Relaxed point defects in K2PdSi5S12 (P4/n)

Each is one defect in a periodic cell, named by the atoms that it adds and removes. Nearby atoms may have rearranged, and its site needn't be the most stable one. Unless it was free, the lattice is the bulk crystal's, which may come from another functional.

P in place of one S atom (K16PPd8S95Si40, atomic moments summing to 0.7 μB), relaxed in r2SCAN:
160
Lattice="7.8708 7.8708 0 -7.8708 7.8708 0 0 0 34.7725" pbc="T T T"
Si 1.972 5.9 0.016
Si 5.899 9.835 0.009
K -5.902 9.831 0.647
K 1.967 9.846 0.65
S -2.98 3.192 1.42
S 0.742 4.89 1.423
S -4.678 6.915 1.413
S 3.195 6.913 1.427
S -0.955 8.617 1.41
S 6.915 8.613 1.421
S -2.979 11.06 1.411
S 0.744 12.765 1.408
K -1.976 5.909 2.957
K -1.958 13.767 2.959
Pd 1.967 5.901 3.131
Pd -1.966 9.839 3.121
Pd 5.9 9.837 3.129
Pd 1.967 13.773 3.122
S -3.026 3.241 4.873
S 0.691 4.844 4.873
S -4.631 6.962 4.867
S 3.241 6.961 4.872
S -0.908 8.565 4.867
S 6.962 8.565 4.872
S -3.027 11.111 4.867
S 0.694 12.714 4.868
K 1.968 1.967 5.657
K 1.968 9.84 5.657
Si -1.967 1.968 6.128
Si -5.904 5.903 6.123
Si 1.967 5.902 6.127
Si -1.968 9.838 6.121
K -1.969 5.904 6.661
K 5.903 5.902 6.661
S -0.736 3.004 7.633
S 3.002 4.67 7.628
S -6.939 7.133 7.629
S 0.932 7.135 7.629
S -3.2 8.803 7.627
S 4.672 8.803 7.632
S -0.737 10.874 7.627
S 3.002 12.543 7.629
Si -1.967 1.968 9.026
Si -5.903 5.903 9.023
Si 1.967 5.903 9.021
Si -1.968 9.838 9.021
S -3.031 3.182 10.419
S 0.75 4.84 10.412
S -4.689 6.966 10.417
S 3.184 6.965 10.413
S -0.905 8.624 10.415
S 6.966 8.623 10.419
S -3.031 11.053 10.414
S 0.753 12.71 10.417
Si -1.968 1.968 11.821
Si -5.903 5.903 11.818
Si 1.967 5.902 11.812
Si -1.968 9.839 11.816
S -0.765 3.042 13.21
S 3.041 4.697 13.198
S -6.98 7.105 13.208
S 0.892 7.107 13.198
S -3.171 8.764 13.205
S 4.7 8.763 13.209
S -0.765 10.914 13.205
S 3.045 12.572 13.207
Si -1.968 1.967 14.611
Si -5.903 5.903 14.608
Si 1.969 5.904 14.599
Si -1.968 9.839 14.607
S -3.052 3.163 16.001
S 0.773 4.825 15.988
S -4.708 6.988 15.998
S 3.172 6.988 15.978
S -0.882 8.644 15.995
S 6.989 8.644 16
S -3.053 11.034 15.995
S 0.773 12.688 15.998
Si -1.964 1.971 17.402
Si -5.903 5.903 17.396
Si 1.974 5.911 17.384
Si -1.967 9.839 17.394
S -0.767 3.058 18.788
S 3.058 4.714 18.768
S -6.99 7.097 18.787
S 0.9 7.118 18.766
S -3.161 8.753 18.784
S 4.714 8.756 18.791
S -0.772 10.925 18.783
S 3.054 12.58 18.788
Si -1.961 1.973 20.188
Si -5.903 5.903 20.183
Si 1.985 5.923 20.171
Si -1.967 9.84 20.182
S 3.205 6.997 21.54
S -3.039 3.174 21.578
S 0.779 4.864 21.558
S -4.704 6.982 21.577
S -0.888 8.641 21.574
S 6.993 8.648 21.58
S -3.051 11.041 21.569
S 0.766 12.693 21.574
Si -1.96 1.975 22.978
Si 2.002 5.935 22.963
Si -1.97 9.844 22.963
Si 1.967 13.77 22.969
S 3.046 4.703 24.326
S 0.948 7.158 24.33
S -0.752 3.049 24.368
S -6.974 7.105 24.367
S -3.179 8.777 24.362
S 4.7 8.774 24.369
S -0.759 10.914 24.358
S 3.04 12.558 24.359
Si -1.962 1.979 25.761
Si 1.898 5.842 25.778
Si -1.967 9.845 25.754
Si 1.97 13.763 25.757
P 0.603 4.776 27.143
S -4.679 6.936 27.149
S 3.181 6.897 27.146
S -0.928 8.617 27.145
S -3.009 11.07 27.148
S 0.754 12.71 27.148
S -3.028 3.177 27.162
S 6.94 8.617 27.159
K 1.966 1.971 28.08
K 1.987 9.759 28.07
Si 1.89 5.833 28.586
Si -1.965 9.844 28.644
Si -1.97 1.968 28.663
Si 1.969 13.761 28.653
K -1.941 5.906 29
K 5.853 5.912 28.963
S -0.718 3.022 29.95
S -6.979 7.147 29.91
S -3.223 8.774 29.909
S 4.644 8.771 29.934
S -0.705 10.914 29.909
S 3.042 12.506 29.915
S 3.016 4.657 29.952
S 0.944 7.157 29.952
Pd -5.899 5.899 31.649
Pd -1.964 9.845 31.646
K 1.978 1.977 31.737
Pd 1.969 5.896 31.673
K 1.966 9.838 31.744
Pd 5.896 9.83 31.672
S -0.733 2.968 33.381
S 2.983 4.664 33.392
S -6.902 7.138 33.361
S 0.973 7.142 33.39
S -3.194 8.837 33.359
S 4.658 8.825 33.389
S -0.731 10.849 33.362
S 2.981 12.543 33.366
K -1.97 5.903 34.014
K -1.95 13.778 34.013
Si -5.899 5.905 34.769
Si -1.964 9.842 34.768
